Relaxed structures: BaCuSn

In BaCuSn, one Cu atom in 8 was replaced by Co, Ni or Ag. All runs used one cell of 24 atoms, in which the atoms and the lattice relaxed.

BaCuSn (P-6m2), relaxed in PBEsol:
{"group": "P-6m2", "cell": {"a": 4.447, "c": 5.068}, "sites": [["Ba", "1a", 0, 0, 0], ["Cu", "1d", "1/3", "2/3", 0.5], ["Sn", "1f", "2/3", "1/3", 0.5]]}

BaCuSn (P-6m2), relaxed in HSE06:
{"group": "P-6m2", "cell": {"a": 4.518, "c": 5.196}, "sites": [["Ba", "1a", 0, 0, 0], ["Cu", "1d", "1/3", "2/3", 0.5], ["Sn", "1f", "2/3", "1/3", 0.5]]}

Co substituting for Cu in BaCuSn (P-6m2), 1 in 8, spin-polarized, relaxed in PBEsol:
{"group": "P-6m2", "cell": {"a": 8.9, "c": 10.071}, "sites": [["Ba", "2h", "1/3", "2/3", 0.2461], ["Ba", "6n", 0.3321, 0.1661, 0.2502], ["Co", "1a", 0, 0, 0], ["Cu", "1b", 0, 0, 0.5], ["Cu", "3j", 0.0015, 0.5008, 0], ["Cu", "3k", 0.5001, 0.0002, 0.5], ["Sn", "1e", "2/3", "1/3", 0], ["Sn", "1f", "2/3", "1/3", 0.5], ["Sn", "3j", 0.1623, 0.3247, 0], ["Sn", "3k", 0.1673, 0.3346, 0.5]]}

Co substituting for Cu in BaCuSn (P-6m2), 1 in 8, spin-polarized, relaxed in r2SCAN:
{"group": "P-6m2", "cell": {"a": 8.988, "c": 10.337}, "sites": [["Ba", "2h", "1/3", "2/3", 0.247], ["Ba", "6n", 0.3338, 0.1669, 0.2517], ["Co", "1a", 0, 0, 0], ["Cu", "1b", 0, 0, 0.5], ["Cu", "3j", 0.0007, 0.5003, 0], ["Cu", "3k", 0.5, 0, 0.5], ["Sn", "1e", "2/3", "1/3", 0], ["Sn", "1f", "2/3", "1/3", 0.5], ["Sn", "3j", 0.1638, 0.3276, 0], ["Sn", "3k", 0.1675, 0.335, 0.5]]}

Co substituting for Cu in BaCuSn (P-6m2), 1 in 8, spin-polarized, relaxed in HSE06:
{"group": "P-6m2", "cell": {"a": 9.047, "c": 10.396}, "sites": [["Ba", "2h", "1/3", "2/3", 0.2477], ["Ba", "6n", 0.3343, 0.1672, 0.2524], ["Co", "1a", 0, 0, 0], ["Cu", "1b", 0, 0, 0.5], ["Cu", "3j", 0.0004, 0.5002, 0], ["Cu", "3k", 0.5, 0.0001, 0.5], ["Sn", "1e", "2/3", "1/3", 0], ["Sn", "1f", "2/3", "1/3", 0.5], ["Sn", "3j", 0.1646, 0.3291, 0], ["Sn", "3k", 0.1675, 0.3351, 0.5]]}

Ni substituting for Cu in BaCuSn (P-6m2), 1 in 8, relaxed in PBEsol:
{"group": "P-6m2", "cell": {"a": 8.885, "c": 10.094}, "sites": [["Ba", "2h", "1/3", "2/3", 0.2468], ["Ba", "6n", 0.3318, 0.1659, 0.2493], ["Cu", "1b", 0, 0, 0.5], ["Cu", "3j", 0.0016, 0.5008, 0], ["Cu", "3k", 0.5001, 0.0001, 0.5], ["Ni", "1a", 0, 0, 0], ["Sn", "1e", "2/3", "1/3", 0], ["Sn", "1f", "2/3", "1/3", 0.5], ["Sn", "3j", 0.1628, 0.3256, 0], ["Sn", "3k", 0.167, 0.3341, 0.5]]}

Ni substituting for Cu in BaCuSn (P-6m2), 1 in 8, relaxed in r2SCAN:
{"group": "P-6m2", "cell": {"a": 8.974, "c": 10.315}, "sites": [["Ba", "2h", "1/3", "2/3", 0.2471], ["Ba", "6n", 0.3321, 0.1661, 0.2499], ["Cu", "1b", 0, 0, 0.5], ["Cu", "3j", 0.0017, 0.5009, 0], ["Cu", "3k", 0.5, 0.0001, 0.5], ["Ni", "1a", 0, 0, 0], ["Sn", "1e", "2/3", "1/3", 0], ["Sn", "1f", "2/3", "1/3", 0.5], ["Sn", "3j", 0.1625, 0.3249, 0], ["Sn", "3k", 0.1671, 0.3343, 0.5]]}

Ni substituting for Cu in BaCuSn (P-6m2), 1 in 8, relaxed in HSE06:
{"group": "P-6m2", "cell": {"a": 9.021, "c": 10.361}, "sites": [["Ba", "2h", "1/3", "2/3", 0.2472], ["Ba", "6n", 0.3316, 0.1658, 0.2505], ["Cu", "1b", 0, 0, 0.5], ["Cu", "3j", 0.003, 0.5015, 0], ["Cu", "3k", 0.5001, 0.0002, 0.5], ["Ni", "1a", 0, 0, 0], ["Sn", "1e", "2/3", "1/3", 0], ["Sn", "1f", "2/3", "1/3", 0.5], ["Sn", "3j", 0.1608, 0.3215, 0], ["Sn", "3k", 0.1673, 0.3345, 0.5]]}

Ag substituting for Cu in BaCuSn (P-6m2), 1 in 8, relaxed in PBEsol:
{"group": "P-6m2", "cell": {"a": 8.959, "c": 10.109}, "sites": [["Ag", "1a", 0, 0, 0], ["Ba", "2h", "1/3", "2/3", 0.2577], ["Ba", "6n", 0.3347, 0.1674, 0.2494], ["Cu", "1b", 0, 0, 0.5], ["Cu", "3j", 0.5024, 0.0049, 0], ["Cu", "3k", 0.0002, 0.5001, 0.5], ["Sn", "1e", "2/3", "1/3", 0], ["Sn", "1f", "2/3", "1/3", 0.5], ["Sn", "3j", 0.1757, 0.3513, 0], ["Sn", "3k", 0.1655, 0.3309, 0.5]]}

Ag substituting for Cu in BaCuSn (P-6m2), 1 in 8, relaxed in r2SCAN:
{"group": "P-6m2", "cell": {"a": 9.039, "c": 10.349}, "sites": [["Ag", "1a", 0, 0, 0], ["Ba", "2h", "1/3", "2/3", 0.2576], ["Ba", "6n", 0.3348, 0.1674, 0.2492], ["Cu", "1b", 0, 0, 0.5], ["Cu", "3j", 0.5024, 0.0048, 0], ["Cu", "3k", 0.0001, 0.5, 0.5], ["Sn", "1e", "2/3", "1/3", 0], ["Sn", "1f", "2/3", "1/3", 0.5], ["Sn", "3j", 0.1762, 0.3524, 0], ["Sn", "3k", 0.1654, 0.3309, 0.5]]}

Ag substituting for Cu in BaCuSn (P-6m2), 1 in 8, relaxed in HSE06:
{"group": "P-6m2", "cell": {"a": 9.091, "c": 10.386}, "sites": [["Ag", "1a", 0, 0, 0], ["Ba", "2h", "1/3", "2/3", 0.2571], ["Ba", "6n", 0.335, 0.1675, 0.2495], ["Cu", "1b", 0, 0, 0.5], ["Cu", "3j", 0.5027, 0.0053, 0], ["Cu", "3k", 0.0001, 0.5, 0.5], ["Sn", "1e", "2/3", "1/3", 0], ["Sn", "1f", "2/3", "1/3", 0.5], ["Sn", "3j", 0.1759, 0.3519, 0], ["Sn", "3k", 0.1655, 0.331, 0.5]]}
